Relaxed structures from a DFT study of interstitial H near the interface of amorphous Al2O3 on amorphous InGaZnO4

They can include metastable forms and reference structures, such as a clean host or a free molecule. Learned potentials proposed many of the starting structures, and made any amorphous part.

A periodic cell (Al52Ga20HIn20O158Zn20, charge -1), relaxed in r2SCAN:
271
Lattice="11 0 0 0 11 0 0 0 25.6374" pbc="T T T"
O 7.594 9.482 0.244
Ga 8.301 3.74 0.333
O 0.291 9.925 0.265
In 2.575 3.947 0.505
Zn 6.932 0.243 0.687
Zn 3.571 0.534 0.696
O 5.729 7.184 0.677
Ga 5.704 5.295 1.095
O 8.987 5.315 1.095
In 3.594 7.51 1.087
O 1.406 7.722 1.135
In 9.43 9.098 1.085
O 5.869 3.216 1.195
In 10.964 6.144 1.168
O 3.849 5.385 1.316
O 3.097 2.203 1.634
O 9.078 2.646 1.625
O 3.377 9.791 1.582
Zn 10.979 2.888 1.662
O 0.411 0.972 1.769
Zn 1.503 9.648 1.848
O 0.938 4.461 2.17
O 5.815 0.277 2.332
O 9.674 7.52 2.528
O 8.83 10.569 2.533
Ga 5.829 2.096 2.592
O 6.414 5.534 2.873
Zn 8.468 5.793 2.96
Ga 10.404 0.293 3.142
O 4.342 7.688 3.086
Ga 2.868 2.015 3.43
Zn 8.873 2.832 3.539
O 0.435 9.708 3.489
In 4.332 9.869 3.473
O 1.115 6.7 3.669
O 7.18 2.044 3.847
O 4.617 2.662 3.897
Ga 10.788 7.947 3.948
Zn 5.013 4.676 3.994
Ga 1.355 4.855 3.959
O 2.938 0.337 4.108
O 9.358 4.526 4.247
In 7.455 10.916 4.228
O 1.637 2.98 4.337
Zn 2.929 7.097 4.291
In 6.079 7.319 4.289
O 6.09 9.384 4.442
O 10.105 1.442 4.541
O 3.219 5.157 4.553
O 7.966 6.888 4.998
Zn 1.655 10.167 5.004
O 3.019 8.827 5.11
Ga 5.705 2.39 5.536
O 6.177 4.195 5.54
Zn 0.11 2.907 5.637
O 8.815 10.094 5.612
O 10.696 8.084 5.73
O 0.836 4.879 5.857
O 6.607 0.887 6.002
In 8.293 4.975 5.957
O 5.056 6.786 6.076
In 2.775 4.028 6.363
O 4.107 2.308 6.569
In 8.729 8.227 6.642
In 9.827 0.514 6.706
Zn 0.302 6.502 6.726
O 0.898 10.736 6.693
In 3.936 8.28 6.934
O 9.7 2.631 7.046
Zn 2.715 0.889 7.085
O 1.472 2.526 7.154
Zn 5.63 5.358 7.347
O 4.156 10.376 7.302
O 9.424 6.236 7.357
O 1.809 7.619 7.534
In 6.377 10.803 7.732
O 7.424 4.432 7.781
O 7.015 8.768 7.787
Ga 0.85 9.22 7.787
O 3.954 4.49 8.031
O 8.424 0.415 8.324
O 10.134 8.875 8.346
In 8.047 2.567 8.508
Ga 4.336 2.683 8.546
O 6.034 1.929 8.625
In 0.224 3.073 8.764
Zn 8.494 5.545 9.004
O 4.197 8.3 9.043
O 3.266 1.139 9.071
O 5.88 6.068 9.205
Ga 3.853 10.185 9.216
O 10.939 1.081 9.317
O 1.923 9.71 9.284
Zn 2.205 7.576 9.531
O 9.429 3.863 9.638
In 6.311 8.085 9.649
O 5.648 10.467 9.788
Zn 1.593 0.478 10.036
O 1.622 3.877 10.044
Ga 10.013 7.92 9.97
O 0.427 6.82 10.242
O 8.348 7.084 10.194
In 9.381 0.173 10.304
Ga 4.6 5.256 10.251
O 4.442 3.368 10.375
Zn 6.009 1.341 10.527
O 7.971 1.706 10.641
O 3.079 6.377 10.722
O 9.996 9.39 11.054
Ga 2.813 2.987 11.23
O 2.122 1.353 11.639
In 1.184 5.328 11.573
In 9.071 3.113 11.668
O 5.897 8.501 11.733
O 3.398 9.364 11.755
O 5.237 5.826 11.913
Ga 4.244 7.469 11.894
Zn 8.017 6.594 12.135
O 5.247 1.187 12.256
O 10.941 3.42 12.332
Zn 5.068 10.275 12.287
O 10.181 0.518 12.48
O 8.225 4.766 12.53
O 2.721 4.159 12.631
Ga 0.876 1.18 12.959
Ga 10.048 9.466 12.968
O 8.603 8.248 13.081
Ga 2.391 9.128 13.313
Zn 4.349 4.878 13.388
H 6.667 6.797 13.351
O 0.619 8.376 13.373
O 0.369 5.604 13.517
O 3.367 7.411 13.488
Ga 6.799 8.354 13.625
Ga 6.002 2.018 13.663
O 7.891 2.214 13.655
O 1.625 10.766 13.895
O 5.918 3.819 13.977
Al 0.016 3.946 14.1
Al 7.742 4.126 14.11
O 6.233 10.061 14.053
O 0.617 2.242 14.419
Al 0.605 7 14.514
O 9.631 10.135 14.679
In 9.354 1.188 14.877
O 9.389 3.767 14.933
O 7.475 5.559 15.186
O 3.145 9.232 15.152
O 5.343 1.44 15.338
O 4.117 5.651 15.317
Al 3.681 7.502 15.327
O 5.671 7.584 15.462
O 1.956 6.735 15.586
O 10.206 7.239 15.556
Al 1.945 10.418 15.641
Al 6.173 10.881 15.63
O 3.044 3.349 15.786
O 0.691 4.24 15.921
Al 5.795 5.76 15.898
Al 2.448 5.037 16.021
Al 9.865 8.983 15.982
Al 1.37 2.49 16.099
Al 8.676 6.514 16.119
O 7.781 0.392 16.21
O 2.203 0.973 16.339
Al 4.597 2.754 16.388
O 8.223 8.272 16.393
O 0.502 9.618 16.409
O 10.508 1.906 16.646
Al 9.765 3.59 16.754
O 5.71 4.123 16.805
O 5.541 9.782 16.852
Al 6.532 8.236 16.962
O 8.05 2.869 17.302
O 8.984 5.19 17.278
O 3.88 7.654 17.336
O 6.7 6.361 17.476
Al 7.252 4.41 17.656
Al 7.868 1.186 17.791
O 2.453 5.222 17.808
O 2.731 10.18 17.774
O 4.294 1.929 17.915
Al 4.175 9.298 17.855
O 1.55 2.608 18.07
Al 0.984 9.591 18.125
Al 2.628 1.058 18.159
Al 2.696 6.861 18.374
Al 10.869 1.804 18.634
O 10.345 3.557 18.55
O 1.365 7.956 18.627
O 6.481 0.556 18.686
Al 1.167 4.309 18.707
O 6.753 8.514 18.749
O 10.206 9.119 18.656
O 9.287 0.844 18.794
O 0.853 0.229 18.857
O 0.149 5.768 19.013
Al 7.221 6.814 19.212
Al 9.467 5.07 19.271
O 7.486 4.744 19.393
O 8.954 6.855 19.413
Al 10.698 7.472 19.353
Al 5.108 1.532 19.477
O 4.551 9.349 19.657
Al 9.467 10.338 19.694
Al 6.374 9.99 19.806
O 3.335 0.921 19.909
O 3.466 6.718 19.965
O 1.931 4.229 20.376
O 5.956 6.403 20.397
O 0.447 1.946 20.463
O 5.977 2.813 20.475
O 7.979 10.187 20.543
Al 0.959 0.229 20.741
Al 6.169 4.633 20.812
Al 4.84 7.776 20.757
O 5.555 0.363 20.904
O 2.058 9.786 20.883
O 9.775 4.71 20.997
Al 3.752 10.496 20.955
Al 2.966 5.479 21.103
O 0.093 7.511 21.085
O 10.424 10.421 21.131
Al 1.319 2.997 21.506
O 6.192 8.784 21.5
O 4.397 4.586 21.678
Al 6.595 1.661 21.827
Al 1.666 8.194 21.809
Al 0.061 5.792 21.852
O 3.608 8.239 22.027
O 1.83 6.288 22.181
Al 7.591 9.615 22.162
O 8.263 2.338 22.265
O 7.193 4.857 22.335
Al 8.867 4.184 22.423
O 2.715 2.455 22.527
O 1 0.506 22.562
O 0.47 3.985 22.664
O 3.866 10.925 22.781
Al 4.16 3.372 22.941
Al 10.61 10.263 22.905
O 6.995 0.107 23.031
O 9.064 9.083 23.019
O 5.622 2.398 23.147
O 9.803 5.936 23.144
Al 2.478 0.857 23.333
O 0.782 8.894 23.309
O 5.034 6.446 23.641
Al 6.586 5.763 23.737
Al 4.159 7.917 23.651
Al 9.29 7.469 23.789
Al 5.355 10.83 23.752
Al 8.7 1.713 23.885
O 9.999 0.534 24.219
O 9.319 3.531 24.217
O 7.591 7.168 24.215
Al 0.102 3.943 24.349
O 5.374 9.129 24.276
O 4.074 3.482 24.706
O 2.841 8.055 24.777
O 2.155 0.541 24.994
Al 5.722 2.645 25.042
Al 1.059 8.41 25.035
O 6.702 4.604 25.116
O 5.201 0.814 25.235
O 7.507 1.949 25.197
O 1.009 5.158 25.22
O 10.279 7.68 25.25
Al 6.574 8.225 25.225
O 0.586 2.585 25.366
Al 0.451 0.754 25.534

A periodic cell (Al52Ga20HIn20O158Zn20, charge -1), relaxed in r2SCAN:
271
Lattice="11 0 0 0 11 0 0 0 25.6374" pbc="T T T"
O 7.588 9.476 0.22
O 0.293 9.913 0.245
Ga 8.314 3.748 0.317
In 2.578 3.942 0.494
Zn 6.96 0.244 0.706
Zn 3.568 0.537 0.693
O 5.729 7.18 0.678
Ga 5.7 5.29 1.083
O 8.975 5.326 1.098
In 3.59 7.508 1.085
O 1.401 7.717 1.137
In 9.424 9.09 1.055
O 5.845 3.219 1.181
In 10.956 6.142 1.176
O 3.845 5.38 1.308
O 3.079 2.2 1.644
O 9.093 2.66 1.613
Zn 10.996 2.884 1.65
O 3.351 9.805 1.595
O 0.404 0.962 1.746
Zn 1.476 9.641 1.852
O 0.932 4.467 2.173
O 5.815 0.286 2.349
O 9.637 7.539 2.529
O 8.785 10.603 2.455
Ga 5.797 2.114 2.586
O 6.39 5.535 2.871
Zn 8.441 5.811 2.959
Ga 10.358 0.299 3.096
O 4.292 7.682 3.087
Ga 2.826 2.023 3.44
Zn 8.855 2.869 3.516
O 0.384 9.72 3.485
In 4.26 9.867 3.501
O 1.046 6.707 3.692
O 7.163 2.088 3.824
O 4.581 2.674 3.892
Zn 4.968 4.691 3.977
Ga 1.31 4.862 3.972
Ga 10.728 7.969 3.968
O 2.881 0.35 4.139
In 7.374 10.924 4.143
O 9.353 4.551 4.25
O 1.587 2.989 4.344
Zn 2.877 7.093 4.282
In 6.035 7.318 4.286
O 6.031 9.379 4.432
O 10.082 1.457 4.493
O 3.175 5.157 4.557
O 7.922 6.886 5.005
Zn 1.579 10.182 5.033
O 2.932 8.827 5.098
Ga 5.668 2.422 5.525
O 6.14 4.227 5.538
O 8.755 10.076 5.496
Zn 0.092 2.94 5.661
O 10.635 8.12 5.758
O 6.525 0.878 5.924
O 0.817 4.91 5.887
In 8.296 4.982 5.972
O 4.972 6.81 6.053
In 2.744 4.061 6.399
In 9.74 0.55 6.535
O 4.081 2.347 6.579
In 8.664 8.247 6.621
Zn 0.267 6.537 6.748
O 0.793 10.749 6.712
In 3.839 8.291 6.926
O 9.673 2.642 7.013
Zn 2.672 0.918 7.084
O 1.445 2.536 7.17
Zn 5.621 5.372 7.289
O 4.074 10.399 7.269
O 9.394 6.289 7.381
O 1.705 7.685 7.586
O 6.972 8.81 7.733
In 6.303 10.833 7.669
O 7.425 4.432 7.778
Ga 0.751 9.286 7.877
O 3.948 4.515 8.057
O 8.387 0.421 8.18
In 8.047 2.569 8.526
O 10.042 9 8.546
O 6.031 1.923 8.6
Ga 4.333 2.682 8.55
In 0.209 3.057 8.809
Zn 8.508 5.521 9.03
O 4.137 8.336 9.013
O 3.242 1.15 9.071
O 5.842 6.117 9.107
Ga 3.818 10.219 9.198
O 1.88 9.753 9.331
O 10.908 1.094 9.452
Zn 2.159 7.644 9.583
In 6.268 8.116 9.584
O 9.414 3.819 9.653
O 5.63 10.469 9.728
O 1.653 3.91 10.004
Zn 1.589 0.509 10.108
Ga 4.548 5.267 10.116
Ga 9.918 7.915 10.121
In 9.301 10.998 10.069
O 8.264 7.062 10.205
O 0.403 6.912 10.347
O 4.46 3.372 10.35
Zn 6.03 1.31 10.521
O 8.001 1.576 10.595
O 3.091 6.409 10.7
Ga 2.824 3.027 11.215
O 9.841 9.415 11.259
In 1.169 5.349 11.593
O 2.142 1.399 11.673
O 5.903 8.472 11.661
In 9.156 2.895 11.752
O 5.325 5.822 11.76
O 3.403 9.363 11.768
Ga 4.26 7.476 11.855
Zn 7.445 6.32 12
O 5.256 1.147 12.247
O 10.958 3.66 12.267
Zn 5.126 10.226 12.309
O 8.132 4.593 12.436
O 2.803 4.245 12.561
O 10.106 1.038 12.706
Ga 0.926 1.237 13.028
Ga 9.9 9.011 13.09
O 8.484 7.839 13.191
Zn 4.397 4.941 13.342
Ga 2.389 9.114 13.308
H 6.323 6.737 13.381
O 0.639 8.292 13.412
O 3.434 7.388 13.486
O 0.563 5.621 13.633
Ga 5.938 2.038 13.66
O 7.8 2.195 13.743
Ga 6.74 8.21 13.779
O 1.577 10.743 13.89
O 5.876 3.838 13.992
Al 0.081 3.989 14.061
Al 7.752 4.079 14.081
O 6.254 9.984 14.053
O 0.964 2.471 14.345
Al 0.682 6.993 14.636
O 9.591 9.987 14.617
In 9.327 1.094 14.776
O 9.455 3.781 14.856
O 3.152 9.229 15.126
O 7.499 5.536 15.156
O 5.345 1.404 15.34
O 4.157 5.667 15.332
Al 3.726 7.504 15.339
O 5.723 7.588 15.483
O 10.257 7.239 15.631
Al 1.961 10.426 15.628
Al 6.196 10.851 15.609
O 2.029 6.768 15.701
O 3.099 3.374 15.837
Al 5.834 5.721 15.901
Al 1.438 2.509 16.082
O 0.701 4.257 16.069
Al 2.503 5.042 16.066
Al 8.705 6.485 16.093
Al 9.87 8.977 16.053
O 7.82 0.316 16.19
O 2.259 0.974 16.318
Al 4.638 2.736 16.394
O 8.234 8.237 16.4
O 0.512 9.648 16.396
O 10.558 1.867 16.506
Al 9.85 3.572 16.679
O 5.758 4.092 16.805
O 5.576 9.773 16.86
Al 6.559 8.217 16.998
O 8.098 2.824 17.247
O 9.003 5.15 17.247
O 3.947 7.661 17.349
O 6.718 6.342 17.471
Al 7.308 4.356 17.637
Al 7.909 1.153 17.751
O 2.758 10.168 17.755
O 4.333 1.908 17.917
O 2.537 5.208 17.85
Al 4.211 9.305 17.865
Al 2.667 1.044 18.146
O 1.575 2.57 18.07
Al 1.016 9.578 18.105
Al 2.742 6.864 18.366
O 10.362 3.508 18.515
Al 10.906 1.777 18.623
O 1.391 7.943 18.604
O 10.213 9.089 18.597
O 6.528 0.543 18.681
O 9.332 0.806 18.747
Al 1.19 4.293 18.651
O 6.791 8.493 18.769
O 0.879 0.2 18.851
O 0.165 5.741 18.95
Al 9.496 5.032 19.234
Al 7.248 6.776 19.202
Al 10.721 7.438 19.311
O 7.512 4.711 19.375
O 8.982 6.821 19.39
Al 5.145 1.513 19.471
O 4.585 9.342 19.66
Al 9.494 10.307 19.667
Al 6.409 9.979 19.807
O 3.366 0.9 19.901
O 3.488 6.726 19.971
O 1.923 4.226 20.357
O 5.982 6.382 20.391
O 0.463 1.916 20.457
O 5.998 2.797 20.474
O 8.013 10.182 20.542
Al 0.986 0.203 20.73
Al 6.188 4.612 20.798
Al 4.871 7.762 20.759
O 5.587 0.349 20.9
O 2.089 9.766 20.874
O 9.803 4.689 20.97
O 0.127 7.482 21.043
Al 3.78 10.481 20.954
Al 2.979 5.464 21.08
O 10.457 10.376 21.104
Al 1.325 2.991 21.484
O 6.222 8.771 21.502
O 4.408 4.57 21.662
Al 6.612 1.651 21.826
Al 0.083 5.775 21.829
Al 1.69 8.172 21.791
O 3.632 8.232 22.026
O 1.851 6.271 22.174
Al 7.613 9.611 22.16
O 8.28 2.328 22.26
O 7.212 4.842 22.323
Al 8.89 4.175 22.401
O 2.719 2.442 22.508
O 1.014 0.473 22.553
O 0.478 3.97 22.655
O 3.888 10.923 22.777
Al 4.165 3.357 22.926
Al 10.628 10.239 22.886
O 7.013 0.099 23.036
O 9.083 9.071 23.012
O 5.631 2.387 23.143
O 9.814 5.928 23.114
Al 2.489 0.846 23.321
O 0.792 8.862 23.293
O 5.047 6.434 23.64
Al 4.165 7.902 23.65
Al 6.6 5.749 23.723
Al 9.3 7.453 23.775
Al 5.369 10.821 23.759
Al 8.706 1.704 23.881
O 10.01 0.526 24.203
O 9.329 3.529 24.211
O 7.601 7.155 24.207
Al 0.113 3.937 24.34
O 5.374 9.117 24.273
O 4.073 3.469 24.693
O 2.846 8.041 24.778
O 2.163 0.533 24.982
Al 5.725 2.635 25.035
Al 1.062 8.393 25.026
O 6.71 4.597 25.108
O 5.21 0.805 25.243
O 7.515 1.947 25.196
O 1.004 5.155 25.221
O 10.283 7.663 25.241
Al 6.575 8.21 25.213
O 0.601 2.579 25.354
Al 0.456 0.745 25.513

A periodic cell (Al52Ga20HIn20O158Zn20, charge -1), relaxed in r2SCAN:
271
Lattice="11 0 0 0 11 0 0 0 25.6374" pbc="T T T"
O 7.577 9.48 0.225
O 0.29 9.916 0.242
Ga 8.296 3.758 0.319
In 2.563 3.947 0.488
Zn 6.94 0.251 0.679
Zn 3.558 0.54 0.693
O 5.711 7.178 0.66
Ga 5.687 5.292 1.088
O 8.956 5.334 1.107
In 3.578 7.507 1.08
O 1.389 7.715 1.135
In 9.416 9.091 1.06
O 5.836 3.22 1.177
In 10.941 6.146 1.188
O 3.831 5.383 1.297
O 3.07 2.21 1.635
O 9.084 2.664 1.603
Zn 10.986 2.891 1.648
O 3.348 9.793 1.572
O 0.401 0.969 1.742
Zn 1.473 9.635 1.854
O 0.921 4.473 2.187
O 5.801 0.276 2.328
O 9.645 7.543 2.541
O 8.801 10.593 2.466
Ga 5.802 2.104 2.578
O 6.386 5.534 2.869
Zn 8.442 5.813 2.98
Ga 10.375 0.293 3.098
O 4.3 7.679 3.082
Ga 2.832 2.026 3.433
Zn 8.85 2.866 3.51
O 0.404 9.721 3.504
In 4.28 9.869 3.469
O 1.053 6.725 3.704
O 7.176 2.045 3.802
O 4.59 2.661 3.889
Zn 4.988 4.676 4
Ga 1.332 4.879 3.976
Ga 10.726 7.979 3.989
O 2.882 0.341 4.09
In 7.385 10.904 4.145
O 9.347 4.534 4.264
Zn 2.877 7.118 4.283
In 6.032 7.304 4.292
O 1.625 3.006 4.367
O 6.035 9.369 4.435
O 10.107 1.461 4.488
O 3.199 5.184 4.555
O 7.93 6.88 4.985
Zn 1.62 10.189 5.048
O 2.996 8.851 5.096
Ga 5.669 2.392 5.53
O 6.172 4.182 5.521
O 8.77 10.051 5.491
Zn 0.083 2.977 5.658
O 10.635 8.116 5.783
O 6.543 0.858 5.931
O 0.833 4.915 5.887
In 8.25 4.969 5.969
O 5.064 6.805 6.125
In 2.759 4.02 6.368
In 9.775 0.542 6.493
O 4.092 2.292 6.582
In 8.657 8.225 6.631
O 0.829 10.739 6.731
Zn 0.282 6.536 6.765
In 3.916 8.316 6.915
O 9.668 2.635 7.007
Zn 2.68 0.927 7.153
O 1.434 2.522 7.17
O 4.124 10.407 7.322
Zn 5.608 5.406 7.441
O 9.387 6.269 7.362
O 1.788 7.715 7.515
In 6.327 10.805 7.683
O 7.382 4.441 7.8
O 6.995 8.788 7.8
Ga 0.816 9.279 7.916
O 3.957 4.488 7.987
O 8.406 0.407 8.12
In 8.051 2.552 8.508
O 6.046 1.879 8.634
Ga 4.378 2.725 8.561
O 10.128 9.034 8.649
In 0.206 3.053 8.809
Zn 8.488 5.535 9.022
O 4.21 8.315 9.03
O 3.297 1.185 9.134
Ga 3.859 10.208 9.235
O 5.888 6.069 9.331
O 1.959 9.777 9.342
O 10.916 1.109 9.522
Zn 2.348 7.522 9.464
O 9.387 3.807 9.636
In 6.322 8.094 9.714
O 5.671 10.395 9.822
In 9.346 10.865 9.936
O 1.68 3.878 9.98
Zn 1.607 0.506 10.136
O 0.593 6.839 10.066
O 8.312 7.143 10.121
Ga 10.071 7.835 10.232
O 4.529 3.407 10.387
Ga 4.741 5.266 10.507
Zn 6.09 1.265 10.55
O 8.055 1.46 10.573
O 3.183 6.4 10.776
Ga 2.853 2.995 11.165
O 9.836 9.395 11.31
In 1.214 5.382 11.534
O 2.147 1.397 11.714
In 9.155 2.813 11.711
O 3.376 9.38 11.84
H 10.106 6.788 11.866
O 5.865 8.475 11.95
Ga 4.184 7.483 12.021
Zn 8.534 6.299 12.051
O 5.229 1.218 12.247
O 10.896 3.765 12.164
O 5.284 5.912 12.17
O 8.079 4.512 12.382
Zn 5.018 10.317 12.367
O 2.786 4.204 12.514
O 10.139 1.14 12.81
Ga 0.962 1.302 13.1
Ga 9.842 8.959 13.109
O 8.331 7.826 13.313
Ga 2.312 9.167 13.355
Zn 4.273 4.846 13.485
O 0.589 8.311 13.458
O 3.21 7.407 13.56
Ga 5.924 2.032 13.7
O 0.717 5.58 13.7
Ga 6.647 8.386 13.722
O 7.784 2.203 13.786
Al 0.014 4.012 13.909
O 1.542 10.793 13.963
O 5.846 3.826 14.059
Al 7.72 4.079 14.054
O 6.244 10.162 14.059
O 0.993 2.622 14.356
O 9.534 9.966 14.605
Al 0.704 6.992 14.654
In 9.304 1.076 14.803
O 9.473 3.891 14.832
O 7.465 5.589 15.047
O 5.736 7.61 15.237
O 3.141 9.277 15.155
O 5.308 1.438 15.386
O 4.114 5.716 15.368
Al 3.649 7.538 15.358
O 10.23 7.235 15.584
Al 1.955 10.457 15.699
Al 6.184 10.915 15.652
Al 5.823 5.705 15.828
O 1.981 6.808 15.819
O 3.068 3.421 15.859
Al 8.671 6.49 16.032
Al 9.85 8.972 16.043
Al 1.392 2.552 16.119
Al 2.476 5.079 16.136
O 7.819 0.308 16.223
O 2.235 1.028 16.338
O 10.526 1.897 16.443
Al 4.599 2.766 16.419
O 0.698 4.284 16.389
O 8.219 8.237 16.388
O 0.475 9.669 16.411
Al 9.839 3.601 16.675
O 5.74 4.112 16.786
O 5.548 9.76 16.81
Al 6.531 8.225 16.938
O 8.068 2.814 17.219
O 8.923 5.159 17.203
O 3.977 7.691 17.318
O 6.636 6.4 17.383
Al 7.281 4.331 17.62
O 2.729 10.187 17.73
Al 7.898 1.16 17.77
O 4.296 1.944 17.943
O 2.596 5.233 17.907
Al 4.2 9.338 17.857
O 1.528 2.56 18.126
Al 0.981 9.59 18.123
Al 2.632 1.071 18.174
Al 2.751 6.904 18.355
O 10.274 3.501 18.535
Al 1.123 4.338 18.515
O 1.383 7.96 18.602
O 10.192 9.096 18.606
O 6.49 0.546 18.661
Al 10.881 1.808 18.713
O 6.757 8.515 18.726
O 9.318 0.82 18.766
O 0.854 0.207 18.879
O 0.094 5.765 18.862
Al 9.451 5.049 19.229
Al 7.202 6.797 19.151
O 7.462 4.738 19.337
Al 10.688 7.441 19.294
O 8.933 6.836 19.372
Al 5.12 1.521 19.483
O 4.56 9.361 19.646
Al 9.48 10.313 19.677
Al 6.388 9.982 19.798
O 3.343 0.899 19.912
O 3.465 6.775 19.973
O 1.834 4.282 20.32
O 5.953 6.398 20.359
O 0.422 1.913 20.507
O 5.991 2.807 20.465
O 7.991 10.192 20.532
Al 0.964 0.2 20.758
Al 6.155 4.631 20.783
Al 4.851 7.775 20.758
O 5.574 0.359 20.895
O 2.063 9.764 20.869
O 9.775 4.711 20.959
Al 2.939 5.477 21.037
O 0.113 7.468 21.021
Al 3.756 10.475 20.964
O 10.431 10.376 21.119
Al 1.301 3.038 21.46
O 6.207 8.782 21.48
O 4.369 4.574 21.62
Al 6.597 1.664 21.826
Al 0.072 5.777 21.826
Al 1.67 8.171 21.784
O 3.624 8.274 22.024
O 1.846 6.287 22.171
Al 7.593 9.622 22.153
O 8.265 2.342 22.259
O 7.186 4.858 22.305
Al 8.868 4.197 22.396
O 2.687 2.464 22.489
O 1.003 0.45 22.574
O 0.457 3.995 22.652
O 3.869 10.946 22.774
Al 4.139 3.378 22.908
Al 10.607 10.236 22.901
O 6.989 0.107 23.028
O 9.056 9.077 23.014
O 5.611 2.412 23.13
O 9.795 5.938 23.108
Al 2.473 0.872 23.321
O 0.761 8.844 23.289
O 5.026 6.436 23.604
Al 4.148 7.907 23.644
Al 6.579 5.757 23.716
Al 9.282 7.46 23.776
Al 5.349 10.827 23.754
Al 8.701 1.723 23.881
O 9.992 0.533 24.209
O 9.311 3.545 24.209
O 7.582 7.159 24.203
Al 0.094 3.95 24.339
O 5.362 9.122 24.266
O 4.051 3.48 24.678
O 2.83 8.04 24.771
O 2.156 0.556 24.983
Al 5.708 2.652 25.023
Al 1.047 8.389 25.024
O 6.689 4.601 25.099
O 5.194 0.818 25.231
O 7.499 1.956 25.187
O 0.984 5.164 25.227
O 10.262 7.666 25.245
Al 6.564 8.218 25.212
O 0.584 2.588 25.348
Al 0.447 0.751 25.512
